Relaxed structures: Fm-3m LuN(100) on Fd-3m Si(100)

5 cells of LuN(100) on 4 of Si(100), with [031] along [011]; the film is strained by +3.0% and +3.0% in the plane and −0.8% along its normal. The learned potential PET-MAD placed the film on the substrate, for up to three pairs of terminations. DFT then relaxed up to 6 Å on each side of the interface, with the rest of the substrate held and the rest of the film rigid, and the same atoms of each slab alone.

The interface (8 H, 50 Lu, 50 N and 68 Si atoms), relaxed in r2SCAN+rVV10:
176
Lattice="7.6806 0 0 0 7.6806 0 0 0 60.48" pbc="T T F"
H 1.923 1.66 7.199
H 5.763 1.66 7.199
H 1.923 5.5 7.199
H 5.763 5.5 7.199
H 1.915 3.691 8.349
H 5.755 3.691 8.349
H 1.915 7.531 8.349
H 5.755 7.531 8.349
Si 1.92 2.223 8.573
Si 5.76 2.223 8.573
Si 1.92 6.063 8.573
Si 5.76 6.063 8.573
Si 3.839 1.895 9.864
Si 7.679 1.895 9.864
Si 3.839 5.736 9.864
Si 7.679 5.736 9.864
Si 0 3.818 11.22
Si 3.841 3.818 11.22
Si 0 7.658 11.22
Si 3.841 7.658 11.22
Si 1.92 0.002 12.576
Si 5.76 0.002 12.576
Si 1.92 3.842 12.576
Si 5.76 3.842 12.576
Si 1.92 1.92 13.931
Si 5.76 1.92 13.931
Si 1.92 5.76 13.931
Si 5.76 5.76 13.931
Si 0 1.92 15.289
Si 3.84 1.92 15.289
Si 0 5.76 15.289
Si 3.84 5.76 15.289
Si 0 0 16.646
Si 3.84 0 16.646
Si 0 3.84 16.646
Si 3.84 3.84 16.646
Si 1.92 0 18.004
Si 5.76 0 18.004
Si 1.92 3.84 18.004
Si 5.76 3.84 18.004
Si 1.92 1.92 19.362
Si 5.76 1.92 19.362
Si 1.92 5.76 19.362
Si 5.76 5.76 19.362
Si 0 1.92 20.72
Si 3.84 1.92 20.72
Si 0 5.76 20.72
Si 3.84 5.76 20.72
Si 0 0 22.077
Si 3.84 0 22.077
Si 0 3.84 22.077
Si 3.84 3.84 22.077
Si 1.92 0 23.435
Si 5.76 0 23.435
Si 1.92 3.84 23.435
Si 5.76 3.84 23.435
Si 1.92 1.92 24.793
Si 5.76 1.92 24.793
Si 1.92 5.76 24.793
Si 5.76 5.76 24.793
Si 3.798 1.951 26.104
Si 0.042 5.725 26.104
Si 0.046 1.931 26.215
Si 3.794 5.745 26.215
Si 3.751 0.083 27.473
Si 0.088 7.592 27.473
Si 3.746 3.767 27.574
Si 0.095 3.908 27.575
Si 5.759 0.001 28.619
Si 5.761 3.842 28.723
Si 1.92 7.671 29.034
Si 1.922 3.833 29.189
Si 6.217 1.869 29.859
Si 5.303 5.816 29.865
Si 0.962 1.776 30.374
Si 2.884 5.884 30.378
N 1.176 1.581 32.183
N 2.675 6.067 32.187
Lu 3.677 0.824 32.302
Lu 0.185 6.814 32.307
Lu 1.93 3.82 32.38
Lu 6.484 2.357 32.482
N 4.215 3.064 32.543
N 7.317 4.58 32.542
Lu 5.063 5.254 32.478
N 5.778 7.677 32.577
N 3.431 0.729 34.63
N 0.43 6.909 34.632
Lu 1.162 1.487 34.675
Lu 4.199 3.056 34.741
N 1.929 3.818 34.675
Lu 7.342 4.575 34.741
N 4.96 5.368 34.746
Lu 2.698 6.15 34.672
Lu 5.768 7.654 34.731
N 6.579 2.275 34.751
Lu 3.466 0.746 37.031
N 1.162 1.514 37.031
Lu 6.538 2.282 37.031
N 4.234 3.05 37.031
Lu 1.93 3.818 37.031
N 7.306 4.587 37.031
Lu 5.002 5.355 37.031
N 2.698 6.123 37.031
Lu 0.394 6.891 37.031
N 5.77 7.659 37.031
N 3.466 0.746 39.37
Lu 1.162 1.514 39.37
N 6.538 2.282 39.37
Lu 4.234 3.05 39.37
N 1.93 3.818 39.37
Lu 7.306 4.587 39.37
N 5.002 5.355 39.37
Lu 2.698 6.123 39.37
N 0.394 6.891 39.37
Lu 5.77 7.659 39.37
Lu 3.466 0.746 41.708
N 1.162 1.514 41.708
Lu 6.538 2.282 41.708
N 4.234 3.05 41.708
Lu 1.93 3.818 41.708
N 7.306 4.587 41.708
Lu 5.002 5.355 41.708
N 2.698 6.123 41.708
Lu 0.394 6.891 41.708
N 5.77 7.659 41.708
N 3.466 0.746 44.047
Lu 1.162 1.514 44.047
N 6.538 2.282 44.047
Lu 4.234 3.05 44.047
N 1.93 3.818 44.047
Lu 7.306 4.587 44.047
N 5.002 5.355 44.047
Lu 2.698 6.123 44.047
N 0.394 6.891 44.047
Lu 5.77 7.659 44.047
Lu 3.466 0.746 46.385
N 1.162 1.514 46.385
Lu 6.538 2.282 46.385
N 4.234 3.05 46.385
Lu 1.93 3.818 46.385
N 7.306 4.587 46.385
Lu 5.002 5.355 46.385
N 2.698 6.123 46.385
Lu 0.394 6.891 46.385
N 5.77 7.659 46.385
N 3.466 0.746 48.723
Lu 1.162 1.514 48.723
N 6.538 2.282 48.723
Lu 4.234 3.05 48.723
N 1.93 3.818 48.723
Lu 7.306 4.587 48.723
N 5.002 5.355 48.723
Lu 2.698 6.123 48.723
N 0.394 6.891 48.723
Lu 5.77 7.659 48.723
Lu 3.466 0.743 51.045
Lu 6.538 2.279 51.045
Lu 1.93 3.815 51.045
Lu 5.002 5.351 51.045
Lu 0.393 6.887 51.045
N 1.162 1.518 51.067
N 4.234 3.054 51.067
N 7.307 4.59 51.067
N 2.698 6.126 51.067
N 5.77 7.662 51.067
N 3.466 0.748 53.324
Lu 1.162 1.513 53.316
N 6.539 2.284 53.324
Lu 4.234 3.049 53.316
N 1.93 3.82 53.324
Lu 7.307 4.585 53.316
N 5.002 5.356 53.324
Lu 2.698 6.121 53.316
N 0.394 6.892 53.324
Lu 5.77 7.658 53.316

The strained slab of Fm-3m LuN(100) alone (50 Lu and 50 N atoms), relaxed in r2SCAN+rVV10:
100
Lattice="7.6806 0 0 0 7.6806 0 0 0 34.56" pbc="T T F"
Lu 3.467 0.739 6.849
Lu 6.539 2.276 6.849
Lu 1.931 3.812 6.849
Lu 5.004 5.347 6.849
Lu 0.395 6.885 6.849
N 1.163 1.51 6.865
N 4.236 3.046 6.865
N 7.307 4.582 6.865
N 2.699 6.119 6.865
N 5.772 7.655 6.865
N 3.468 0.742 9.099
Lu 1.162 1.507 9.107
N 6.54 2.278 9.099
Lu 4.235 3.043 9.107
N 1.931 3.814 9.099
Lu 7.307 4.579 9.107
N 5.004 5.35 9.099
Lu 2.699 6.115 9.107
N 0.395 6.887 9.099
Lu 5.771 7.651 9.107
Lu 3.467 0.74 11.434
N 1.163 1.508 11.434
Lu 6.539 2.276 11.434
N 4.235 3.045 11.434
Lu 1.931 3.812 11.434
N 7.307 4.581 11.434
Lu 5.003 5.349 11.434
N 2.699 6.117 11.434
Lu 0.395 6.885 11.434
N 5.771 7.653 11.434
N 3.467 0.74 13.772
Lu 1.163 1.508 13.772
N 6.539 2.276 13.772
Lu 4.235 3.045 13.772
N 1.931 3.812 13.772
Lu 7.307 4.581 13.772
N 5.003 5.349 13.772
Lu 2.699 6.117 13.772
N 0.395 6.885 13.772
Lu 5.771 7.653 13.772
Lu 3.467 0.74 16.11
N 1.163 1.508 16.11
Lu 6.539 2.276 16.11
N 4.235 3.045 16.11
Lu 1.931 3.812 16.11
N 7.307 4.581 16.11
Lu 5.003 5.349 16.11
N 2.699 6.117 16.11
Lu 0.395 6.885 16.11
N 5.771 7.653 16.11
N 3.467 0.74 18.449
Lu 1.163 1.508 18.449
N 6.539 2.276 18.449
Lu 4.235 3.045 18.449
N 1.931 3.812 18.449
Lu 7.307 4.581 18.449
N 5.003 5.349 18.449
Lu 2.699 6.117 18.449
N 0.395 6.885 18.449
Lu 5.771 7.653 18.449
Lu 3.467 0.74 20.787
N 1.163 1.508 20.787
Lu 6.539 2.276 20.787
N 4.235 3.045 20.787
Lu 1.931 3.812 20.787
N 7.307 4.581 20.787
Lu 5.003 5.349 20.787
N 2.699 6.117 20.787
Lu 0.395 6.885 20.787
N 5.771 7.653 20.787
N 3.467 0.74 23.126
Lu 1.163 1.508 23.126
N 6.539 2.276 23.126
Lu 4.235 3.045 23.126
N 1.931 3.812 23.126
Lu 7.307 4.581 23.126
N 5.003 5.349 23.126
Lu 2.699 6.117 23.126
N 0.395 6.885 23.126
Lu 5.771 7.653 23.126
Lu 3.467 0.737 25.448
Lu 6.539 2.273 25.448
Lu 1.931 3.809 25.448
Lu 5.003 5.345 25.448
Lu 0.395 6.882 25.448
N 1.163 1.512 25.469
N 4.236 3.048 25.469
N 7.308 4.584 25.469
N 2.699 6.12 25.469
N 5.772 7.656 25.469
N 3.467 0.742 27.727
Lu 1.163 1.507 27.719
N 6.54 2.278 27.727
Lu 4.235 3.043 27.719
N 1.931 3.814 27.727
Lu 7.308 4.579 27.719
N 5.004 5.35 27.727
Lu 2.699 6.116 27.719
N 0.395 6.886 27.727
Lu 5.772 7.652 27.719
